Relaxed structures: C2/m CuAl(001) on P6/mmm YGa2(0001)

3 cells of CuAl(001) on 5 of YGa2(0001), with [010] along [11-20]; the film is strained by +2.5% and +0.7% in the plane and −0.9% along its normal. The learned potential PET-MAD placed the film on the substrate, for up to three pairs of terminations. DFT then relaxed up to 6 Å on each side of the interface, with the rest of the substrate held and the rest of the film rigid, and the same atoms of each slab alone.

The interface (45 Al, 45 Cu, 30 Ga and 15 Y atoms), relaxed in r2SCAN+rVV10:
135
Lattice="4.1638 0 0 -2.0819 18.0298 0 0 0 40.32" pbc="T T F"
Ga 2.077 1.198 6.85
Ga -0.005 4.804 6.85
Ga 2.077 8.41 6.85
Ga -0.005 12.016 6.85
Ga 2.077 15.622 6.85
Ga -0.004 2.399 6.855
Ga 2.078 6.005 6.855
Ga -0.004 9.611 6.855
Ga 2.078 13.217 6.855
Ga -0.004 16.823 6.855
Y 2.082 3.603 8.669
Y 0 7.209 8.669
Y 2.082 10.815 8.669
Y 0 14.421 8.669
Y 2.082 18.027 8.669
Ga 2.081 1.201 10.704
Ga -0.001 2.402 10.72
Ga -0.001 4.807 10.704
Ga 2.081 6.008 10.72
Ga 2.081 8.413 10.704
Ga -0.001 9.614 10.72
Ga -0.001 12.019 10.704
Ga 2.081 13.22 10.72
Ga 2.081 15.625 10.704
Ga -0.001 16.826 10.72
Y 2.081 10.755 12.647
Y -0.001 14.485 12.628
Y -0.001 0.004 12.684
Y 2.082 3.626 12.837
Y -0.001 7.15 12.867
Ga -0.003 12.056 14.447
Ga 2.083 1.108 14.64
Ga 2.08 13.294 14.606
Ga 2.08 15.66 14.555
Ga 0.002 2.326 14.828
Ga 2.082 8.381 14.803
Ga -0.001 9.635 14.77
Ga -0.002 16.788 14.901
Ga 0.004 4.802 15.016
Ga 2.087 6.026 15.629
Y 2.076 11.109 16.455
Y -0.003 14.354 16.628
Y 2.086 3.073 16.842
Y 2.083 17.837 16.974
Y 0.009 7.852 17.305
Cu 0.008 4.525 18.128
Cu 2.093 5.915 18.208
Cu 0.004 11.781 18.373
Cu 2.115 9.93 18.748
Al 2.081 15.29 18.887
Cu -0.003 16.514 18.894
Cu 2.078 0.88 19.007
Al 0.003 2.229 19.189
Al 2.091 4.033 19.706
Al 2.097 7.795 19.735
Al 0.008 13.813 19.683
Al 0.029 9.969 19.876
Al 2.091 12.037 19.889
Al 0.012 5.997 19.994
Al 2.063 17.704 20.152
Cu 2.109 2.127 21.181
Cu 2.102 14.135 21.203
Cu 0.02 3.752 21.253
Cu 0.021 8.056 21.288
Cu 0.029 15.709 21.293
Cu 2.108 9.707 21.369
Al 0.027 1.417 22.435
Cu 0.028 17.945 22.378
Al 2.104 4.441 22.543
Al 2.105 7.299 22.536
Al 0.022 13.36 22.491
Cu 0.023 5.889 22.579
Al 0.023 10.512 22.637
Cu 2.104 11.934 22.556
Al 2.11 16.438 22.597
Cu 2.106 2.105 23.789
Cu 0.024 8.115 23.789
Cu 2.106 14.125 23.789
Cu 0.023 3.724 23.856
Cu 2.105 9.733 23.856
Cu 0.023 15.743 23.856
Al 0.026 5.84 25.091
Al 2.108 11.85 25.091
Al 0.026 17.86 25.091
Al 0.025 1.847 25.308
Al 2.107 7.857 25.308
Al 0.025 13.866 25.308
Al 2.104 3.858 25.525
Al 0.022 9.868 25.525
Al 2.104 15.878 25.525
Cu 2.106 1.586 26.826
Cu 2.106 5.977 26.758
Cu 0.024 7.596 26.826
Cu 0.024 11.987 26.758
Cu 2.106 13.606 26.826
Cu -2.058 17.997 26.758
Al 0.024 2.382 28.118
Cu 2.106 3.811 28.087
Al 0.025 5.24 28.055
Al 2.106 8.392 28.118
Cu 0.024 9.821 28.087
Al 2.107 11.25 28.055
Al 0.024 14.402 28.118
Cu 2.106 15.831 28.087
Al 0.025 17.26 28.055
Cu 0.024 0.01 29.359
Cu 2.104 1.63 29.386
Cu 2.106 6.02 29.359
Cu 0.022 7.64 29.386
Cu 0.024 12.03 29.359
Cu 2.104 13.65 29.386
Al 2.109 3.758 30.593
Al 0.027 9.768 30.593
Al 2.109 15.778 30.593
Al 0.027 5.735 30.831
Al 2.109 11.745 30.831
Al 0.027 17.755 30.831
Al 0.025 1.775 31.071
Al 2.107 7.785 31.071
Al 0.025 13.795 31.071
Cu 0.022 3.906 32.39
Cu 2.103 5.444 32.422
Cu 2.103 9.916 32.39
Cu 0.021 11.454 32.422
Cu 0.022 15.926 32.39
Cu 2.103 17.464 32.422
Al 2.103 3.017 33.366
Al 0.021 9.026 33.366
Al 2.103 15.036 33.366
Al 2.103 0.271 33.54
Cu 0.02 1.657 33.531
Al 0.021 6.281 33.54
Cu 2.102 7.666 33.531
Al 2.103 12.291 33.54
Cu 0.02 13.676 33.531

The strained slab of C2/m CuAl(001) alone (45 Al and 45 Cu atoms), relaxed in r2SCAN+rVV10:
90
Lattice="4.1638 0 0 -2.0819 18.0298 0 0 0 28.8" pbc="T T F"
Cu 0.032 4.184 6.917
Cu 2.114 10.194 6.917
Cu 0.032 16.204 6.916
Cu 2.113 5.715 6.953
Cu 0.031 11.725 6.953
Cu 2.113 17.735 6.953
Al 0.032 1.885 7.942
Al 2.114 3.562 7.863
Al 2.114 7.895 7.942
Al 0.033 9.572 7.863
Al 0.032 13.905 7.942
Al 2.115 15.582 7.863
Al 2.111 0.075 8.324
Al 0.03 6.085 8.324
Al 2.112 12.095 8.324
Cu 0.03 3.722 9.645
Cu 2.112 9.732 9.645
Cu 0.03 15.742 9.645
Cu 2.113 2.09 9.69
Cu 0.031 8.1 9.69
Cu 2.113 14.11 9.69
Al 0.03 1.308 10.858
Al 2.111 4.446 10.898
Cu 0.03 5.881 10.912
Al 2.112 7.318 10.858
Al 0.029 10.456 10.898
Cu 2.112 11.891 10.912
Al 0.031 13.328 10.858
Al 2.111 16.466 10.898
Cu 0.03 17.901 10.912
Cu 2.114 2.091 12.167
Cu 0.03 3.709 12.234
Cu 0.032 8.101 12.167
Cu 2.112 9.719 12.234
Cu 2.114 14.11 12.167
Cu 0.03 15.729 12.234
Al 0.033 5.826 13.47
Al 2.115 11.836 13.47
Al 0.033 17.846 13.47
Al 0.032 1.833 13.686
Al 2.114 7.842 13.686
Al 0.032 13.852 13.686
Al 2.111 3.844 13.903
Al 0.03 9.854 13.903
Al 2.111 15.864 13.903
Cu 2.114 5.963 15.136
Cu 0.032 11.972 15.136
Cu -2.05 17.982 15.136
Cu 2.113 1.572 15.204
Cu 0.031 7.582 15.204
Cu 2.113 13.592 15.204
Al 0.032 5.226 16.433
Al 2.114 11.236 16.433
Al 0.032 17.246 16.433
Al 0.031 2.368 16.497
Cu 2.113 3.797 16.465
Al 2.113 8.378 16.497
Cu 0.032 9.807 16.465
Al 0.031 14.388 16.497
Cu 2.113 15.816 16.465
Cu 2.113 6.006 17.737
Cu 0.031 12.016 17.737
Cu -2.051 18.026 17.737
Cu 2.111 1.616 17.764
Cu 0.029 7.626 17.764
Cu 2.111 13.636 17.764
Al 2.116 3.743 18.972
Al 0.034 9.753 18.972
Al 2.116 15.763 18.972
Al 0.034 5.721 19.209
Al 2.116 11.73 19.209
Al 0.034 17.74 19.209
Al 0.032 1.761 19.449
Al 2.114 7.771 19.449
Al 0.032 13.78 19.449
Cu 0.029 3.892 20.768
Cu 2.111 5.43 20.8
Cu 2.111 9.902 20.768
Cu 0.029 11.44 20.8
Cu 0.029 15.912 20.768
Cu 2.111 17.45 20.8
Al 2.111 3.002 21.744
Al 0.029 9.012 21.744
Al 2.111 15.022 21.744
Al 2.11 0.257 21.918
Cu 0.027 1.642 21.909
Al 0.028 6.267 21.918
Cu 2.109 7.652 21.909
Al 2.11 12.277 21.918
Cu 0.027 13.662 21.909

The interface (45 Al, 45 Cu, 30 Ga and 15 Y atoms), relaxed in r2SCAN+rVV10:
135
Lattice="4.1638 0 0 -2.0819 18.0298 0 0 0 40.32" pbc="T T F"
Ga 2.077 1.198 6.768
Ga -0.004 2.399 6.774
Ga -0.005 4.804 6.768
Ga 2.078 6.005 6.774
Ga 2.077 8.41 6.768
Ga -0.004 9.611 6.774
Ga -0.005 12.016 6.768
Ga 2.078 13.217 6.774
Ga 2.077 15.622 6.768
Ga -0.004 16.823 6.774
Y 2.082 3.603 8.588
Y 0 7.209 8.588
Y 2.082 10.815 8.588
Y 0 14.421 8.588
Y 2.082 18.027 8.588
Ga 2.081 1.201 10.623
Ga -0.001 2.402 10.638
Ga -0.001 4.807 10.623
Ga 2.081 6.008 10.638
Ga 2.081 8.413 10.623
Ga -0.001 9.614 10.638
Ga -0.001 12.019 10.623
Ga 2.081 13.22 10.638
Ga 2.081 15.625 10.623
Ga -0.001 16.826 10.638
Y 0 7.184 12.629
Y 2.082 10.776 12.59
Y 0.001 14.457 12.557
Y 0.001 0.033 12.7
Y 2.083 3.563 12.723
Ga 2.084 13.201 14.415
Ga 0.004 9.589 14.473
Ga 2.085 15.627 14.587
Ga 0.005 2.329 14.672
Ga 2.085 6.057 14.65
Ga 0.003 11.957 14.662
Ga 0.003 16.874 14.711
Ga 0.003 4.779 14.784
Ga 2.086 8.49 14.942
Ga 2.087 1.203 15.423
Y 0.004 14.283 16.346
Y 0.006 7.193 16.632
Y 2.083 11.068 16.726
Y 2.084 3.886 16.806
Y 2.09 17.519 17.041
Cu 2.094 1.369 18.33
Cu 2.092 8.778 18.442
Cu 2.096 13.696 18.442
Cu 0.011 2.785 18.59
Cu 0.017 15.1 18.783
Cu 0.01 7.661 19.177
Al 0.013 9.986 19.238
Al 0.015 12.692 19.402
Al 2.094 6.434 19.53
Cu 0.014 5.062 19.582
Cu 2.096 11.223 19.657
Cu 0.018 17.266 19.681
Al 0.018 0.639 19.783
Al 2.096 3.574 19.829
Al 2.101 15.824 19.878
Cu 2.103 8.892 20.943
Cu 2.103 13.301 20.999
Cu 2.102 1.276 21.086
Cu 0.016 2.892 21.125
Cu 0.021 14.932 21.175
Cu 0.026 7.039 21.343
Al 2.103 10.981 22.253
Al 0.02 17.03 22.284
Al 0.02 4.883 22.378
Al 0.022 12.945 22.444
Al 2.106 7.042 22.541
Al 0.02 1.003 22.555
Al 0.019 9.094 22.632
Al 2.102 3.029 22.766
Al 2.104 15.03 22.764
Cu 2.102 0.727 24.034
Cu 2.103 5.118 23.967
Cu 0.02 6.737 24.034
Cu 0.021 11.128 23.967
Cu 2.102 12.747 24.034
Cu 2.103 17.138 23.967
Al 0.02 1.524 25.327
Cu 2.103 2.952 25.296
Al 0.021 4.382 25.263
Al 2.102 7.533 25.327
Cu 0.021 8.962 25.296
Al 2.103 10.392 25.263
Al 0.02 13.543 25.327
Cu 2.103 14.972 25.296
Al 0.021 16.401 25.263
Cu 2.101 0.786 26.622
Cu 2.103 5.177 26.556
Cu 0.019 6.796 26.622
Cu 0.021 11.187 26.556
Cu 2.101 12.806 26.622
Cu 2.103 17.197 26.556
Al 2.104 2.902 27.858
Al 0.022 8.912 27.858
Al 2.104 14.922 27.858
Al 0.022 4.919 28.074
Al 2.103 10.929 28.074
Al 0.022 16.939 28.074
Al 0.019 0.92 28.292
Al 2.101 6.93 28.292
Al 0.019 12.94 28.292
Cu 0.021 3.034 29.526
Cu 2.1 4.663 29.547
Cu 2.103 9.044 29.526
Cu 0.018 10.673 29.547
Cu 0.021 15.054 29.526
Cu 2.1 16.683 29.547
Cu 0.016 0.844 30.812
Al 2.103 2.293 30.786
Al 0.019 5.413 30.841
Cu 2.098 6.854 30.812
Al 0.021 8.303 30.786
Al 2.101 11.423 30.841
Cu 0.016 12.864 30.812
Al 2.103 14.313 30.786
Al 0.019 17.433 30.841
Cu 0.022 3.044 32.144
Cu 2.104 9.054 32.144
Cu 0.022 15.064 32.144
Cu 2.101 4.657 32.175
Cu 0.02 10.667 32.175
Cu 2.101 16.677 32.175
Al 0.018 0.846 33.388
Al 2.1 6.856 33.388
Al 0.018 12.866 33.388
Al 2.102 2.62 33.62
Al 0.018 5.062 33.642
Al 0.02 8.63 33.62
Al 2.1 11.072 33.642
Al 2.102 14.64 33.62
Al 0.018 17.082 33.642

The strained slab of C2/m CuAl(001) alone (45 Al and 45 Cu atoms), relaxed in r2SCAN+rVV10:
90
Lattice="4.1638 0 0 -2.0819 18.0298 0 0 0 28" pbc="T T F"
Cu 2.111 1.34 6.486
Cu 0.03 2.668 6.499
Cu 0.029 7.35 6.487
Cu 2.112 8.678 6.499
Cu 2.111 13.36 6.487
Cu 0.03 14.688 6.499
Al 0.029 0.386 7.468
Al 2.112 3.595 7.516
Al 2.111 6.396 7.468
Al 0.03 9.605 7.516
Al 0.029 12.406 7.468
Al 2.112 15.616 7.516
Cu 0.029 5.006 7.645
Cu 2.111 11.016 7.645
Cu 0.03 17.026 7.645
Cu 2.112 1.163 8.957
Cu 0.029 2.842 8.963
Cu 0.03 7.173 8.957
Cu 2.111 8.852 8.963
Cu 2.112 13.182 8.958
Cu 0.03 14.862 8.963
Al 0.032 4.918 10.187
Al 2.114 10.928 10.187
Al 0.032 16.938 10.187
Al 0.03 0.907 10.341
Al 2.111 6.916 10.341
Al 0.03 12.926 10.341
Al 2.112 2.993 10.564
Al 0.031 9.002 10.564
Al 2.113 15.012 10.564
Cu 2.112 5.07 11.821
Cu 0.031 11.08 11.821
Cu 2.112 17.09 11.821
Cu 2.112 0.68 11.888
Cu 0.03 6.69 11.888
Cu 2.112 12.7 11.888
Cu 2.112 2.905 13.149
Al 0.031 4.334 13.117
Cu 0.03 8.915 13.149
Al 2.113 10.344 13.117
Cu 2.112 14.924 13.149
Al 0.031 16.354 13.117
Al 0.03 1.476 13.181
Al 2.112 7.486 13.181
Al 0.03 13.496 13.181
Cu 2.112 5.129 14.41
Cu 0.03 11.139 14.41
Cu 2.112 17.149 14.41
Cu 2.111 0.738 14.476
Cu 0.029 6.748 14.476
Cu 2.111 12.758 14.476
Al 2.114 2.855 15.712
Al 0.032 8.865 15.712
Al 2.114 14.875 15.712
Al 0.031 4.871 15.928
Al 2.113 10.881 15.928
Al 0.031 16.891 15.928
Al 0.028 0.873 16.146
Al 2.11 6.883 16.146
Al 0.028 12.893 16.146
Cu 0.03 2.986 17.38
Cu 2.11 4.615 17.4
Cu 2.112 8.996 17.38
Cu 0.028 10.625 17.4
Cu 0.03 15.006 17.38
Cu 2.11 16.635 17.4
Al 2.113 2.246 18.64
Al 0.031 8.256 18.64
Al 2.113 14.266 18.64
Cu 0.025 0.797 18.666
Al 0.029 5.366 18.695
Cu 2.107 6.806 18.666
Al 2.11 11.376 18.695
Cu 0.026 12.816 18.666
Al 0.028 17.386 18.695
Cu 0.031 2.996 19.998
Cu 2.111 4.609 20.028
Cu 2.113 9.006 19.998
Cu 0.029 10.619 20.028
Cu 0.031 15.016 19.998
Cu 2.111 16.629 20.028
Al 0.028 0.799 21.242
Al 2.11 6.809 21.242
Al 0.028 12.819 21.242
Al 2.111 2.572 21.474
Al 0.027 5.014 21.496
Al 0.03 8.582 21.474
Al 2.109 11.024 21.496
Al 2.111 14.592 21.474
Al 0.027 17.034 21.496

The interface (45 Al, 45 Cu, 30 Ga and 15 Y atoms), relaxed in r2SCAN+rVV10:
135
Lattice="4.1638 0 0 -2.0819 18.0298 0 0 0 40.32" pbc="T T F"
Ga 2.077 1.198 6.534
Ga -0.004 2.399 6.539
Ga -0.005 4.804 6.534
Ga 2.078 6.005 6.539
Ga 2.077 8.41 6.534
Ga -0.004 9.611 6.539
Ga -0.005 12.016 6.534
Ga 2.078 13.217 6.539
Ga 2.077 15.622 6.534
Ga -0.004 16.823 6.539
Y 2.082 3.603 8.353
Y 0 7.209 8.353
Y 2.082 10.815 8.353
Y 0 14.421 8.353
Y 2.082 18.027 8.353
Ga 2.081 1.201 10.388
Ga -0.001 2.402 10.403
Ga -0.001 4.807 10.388
Ga 2.081 6.008 10.403
Ga 2.081 8.413 10.388
Ga -0.001 9.614 10.403
Ga -0.001 12.019 10.388
Ga 2.081 13.22 10.403
Ga 2.081 15.625 10.388
Ga -0.001 16.826 10.403
Y -0.001 0.047 12.406
Y 2.08 3.571 12.411
Y -0.002 7.238 12.369
Y 2.08 10.841 12.449
Y -0.003 14.384 12.408
Ga 2.08 6.017 14.338
Ga 2.079 1.259 14.41
Ga -0.002 4.78 14.395
Ga 2.079 8.439 14.423
Ga 2.079 13.174 14.389
Ga 2.08 15.61 14.389
Ga -0.002 16.863 14.363
Ga -0.002 9.657 14.521
Ga -0.002 2.414 14.776
Ga -0.003 12.025 14.905
Y -0.002 7.153 16.228
Y -0.002 14.638 16.394
Y 2.079 17.838 16.447
Y 2.078 4.032 16.707
Y 2.076 10.455 16.929
Cu 2.079 7.036 18.56
Al 2.08 14.825 18.58
Al -0.004 17.21 18.642
Al -0.003 5.576 18.744
Al -0.004 8.533 18.757
Cu -0.002 13.065 18.75
Cu 0.006 0.857 18.941
Al 2.087 2.005 18.981
Al 2.079 12.153 19.516
Cu 0.003 3.195 19.738
Cu 2.081 4.754 19.925
Cu -0.003 10.805 19.875
Cu 2.079 9.231 19.991
Cu -0.003 15.149 20.061
Cu 2.078 16.817 20.139
Al 2.076 6.888 21.148
Al -0.007 0.922 21.371
Al -0.005 12.82 21.352
Al 2.078 14.822 21.44
Al 2.077 2.967 21.526
Al -0.005 8.913 21.474
Al -0.002 4.906 21.619
Al -0.005 16.976 21.71
Al 2.077 10.843 21.863
Cu -0.004 6.988 22.916
Cu 2.077 1.045 22.985
Cu -0.007 2.682 23.037
Cu 2.076 8.596 22.983
Cu 2.078 13.02 23
Cu -0.006 14.674 22.95
Al -0.005 0.26 24.246
Al 2.077 6.27 24.246
Al -0.005 12.28 24.246
Al 2.076 3.412 24.31
Cu -0.005 4.84 24.278
Al -0.006 9.422 24.31
Cu 2.077 10.851 24.278
Al 2.076 15.432 24.31
Cu -0.005 16.86 24.278
Cu 2.077 1.056 25.538
Cu -0.005 7.066 25.538
Cu 2.077 13.075 25.538
Cu -0.007 2.674 25.605
Cu 2.075 8.684 25.605
Cu -0.007 14.694 25.605
Al -0.004 4.791 26.84
Al 2.078 10.801 26.84
Al -0.004 16.811 26.84
Al -0.004 0.797 27.057
Al 2.077 6.807 27.057
Al -0.004 12.817 27.057
Al 2.075 2.809 27.274
Al -0.007 8.819 27.274
Al 2.075 14.829 27.274
Cu 2.077 4.927 28.507
Cu -0.005 10.937 28.507
Cu 2.077 16.947 28.507
Cu 2.076 0.537 28.575
Cu -0.006 6.547 28.575
Cu 2.076 12.557 28.575
Cu 2.074 2.75 29.827
Al -0.005 4.179 29.824
Cu -0.008 8.76 29.827
Al 2.077 10.189 29.824
Cu 2.074 14.77 29.827
Al -0.005 16.199 29.824
Al -0.006 1.324 29.869
Al 2.076 7.334 29.869
Al -0.006 13.344 29.869
Cu 2.074 0.536 31.054
Cu 2.076 4.927 31.082
Cu -0.008 6.546 31.054
Cu -0.006 10.937 31.082
Cu 2.074 12.556 31.054
Cu 2.076 16.947 31.082
Al 2.074 2.578 32.407
Al -0.008 8.588 32.407
Al 2.074 14.598 32.407
Al -0.008 0.73 32.781
Al -0.004 4.961 32.792
Al 2.074 6.74 32.781
Al 2.078 10.971 32.792
Al -0.008 12.75 32.781
Al -0.004 16.981 32.792
Cu -0.007 2.875 33.804
Cu 2.075 8.885 33.804
Cu -0.007 14.895 33.804
Cu 2.078 4.463 33.861
Cu -0.004 10.473 33.861
Cu 2.078 16.483 33.861

The strained slab of C2/m CuAl(001) alone (45 Al and 45 Cu atoms), relaxed in r2SCAN+rVV10:
90
Lattice="4.1638 0 0 -2.0819 18.0298 0 0 0 28.8" pbc="T T F"
Cu -0.008 1.012 6.89
Al 2.074 2.387 6.895
Cu 2.074 7.022 6.89
Al -0.008 8.397 6.895
Cu -0.008 13.032 6.89
Al 2.074 14.407 6.895
Al -0.009 5.672 7.065
Al 2.073 11.682 7.065
Al -0.009 17.692 7.065
Cu -0.008 3.221 7.975
Cu 2.074 4.782 8.023
Cu 2.074 9.231 7.975
Cu -0.008 10.792 8.023
Cu -0.008 15.241 7.975
Cu 2.074 16.802 8.023
Al -0.007 0.881 9.35
Al 2.075 6.891 9.35
Al -0.007 12.901 9.35
Al 2.074 2.938 9.577
Al -0.008 8.948 9.577
Al 2.074 14.958 9.577
Al -0.005 4.915 9.812
Al 2.077 10.925 9.812
Al -0.005 16.935 9.812
Cu 2.076 1.029 11.026
Cu -0.006 7.039 11.026
Cu 2.076 13.049 11.026
Cu -0.009 2.654 11.055
Cu 2.073 8.664 11.055
Cu -0.008 14.674 11.055
Al -0.006 0.284 12.303
Cu -0.006 4.865 12.335
Al 2.076 6.294 12.303
Cu 2.076 10.875 12.335
Al -0.006 12.304 12.303
Cu -0.006 16.884 12.335
Al 2.075 3.436 12.366
Al -0.007 9.446 12.366
Al 2.075 15.456 12.366
Cu 2.076 1.08 13.595
Cu -0.006 7.09 13.595
Cu 2.076 13.1 13.595
Cu -0.008 2.698 13.662
Cu 2.074 8.708 13.662
Cu -0.008 14.718 13.662
Al -0.005 4.815 14.897
Al 2.077 10.825 14.897
Al -0.005 16.835 14.897
Al -0.005 0.821 15.114
Al 2.077 6.831 15.114
Al -0.005 12.841 15.114
Al 2.074 2.833 15.331
Al -0.008 8.843 15.331
Al 2.074 14.853 15.331
Cu 2.075 0.561 16.631
Cu 2.076 4.952 16.564
Cu -0.007 6.571 16.631
Cu -0.006 10.961 16.564
Cu 2.075 12.581 16.631
Cu 2.076 16.971 16.564
Al -0.006 1.348 17.926
Cu 2.073 2.774 17.884
Al -0.006 4.203 17.881
Al 2.075 7.358 17.926
Cu -0.009 8.784 17.884
Al 2.076 10.213 17.881
Al -0.006 13.368 17.926
Cu 2.073 14.794 17.884
Al -0.006 16.223 17.881
Cu 2.073 0.56 19.11
Cu 2.075 4.951 19.139
Cu -0.009 6.57 19.11
Cu -0.007 10.961 19.139
Cu 2.073 12.58 19.11
Cu 2.075 16.971 19.139
Al 2.073 2.603 20.464
Al -0.009 8.612 20.464
Al 2.073 14.622 20.464
Al -0.009 0.754 20.837
Al -0.005 4.985 20.848
Al 2.073 6.764 20.837
Al 2.076 10.995 20.848
Al -0.009 12.774 20.837
Al -0.005 17.005 20.848
Cu -0.008 2.899 21.861
Cu 2.076 4.487 21.918
Cu 2.074 8.909 21.861
Cu -0.005 10.497 21.918
Cu -0.008 14.919 21.861
Cu 2.076 16.507 21.918
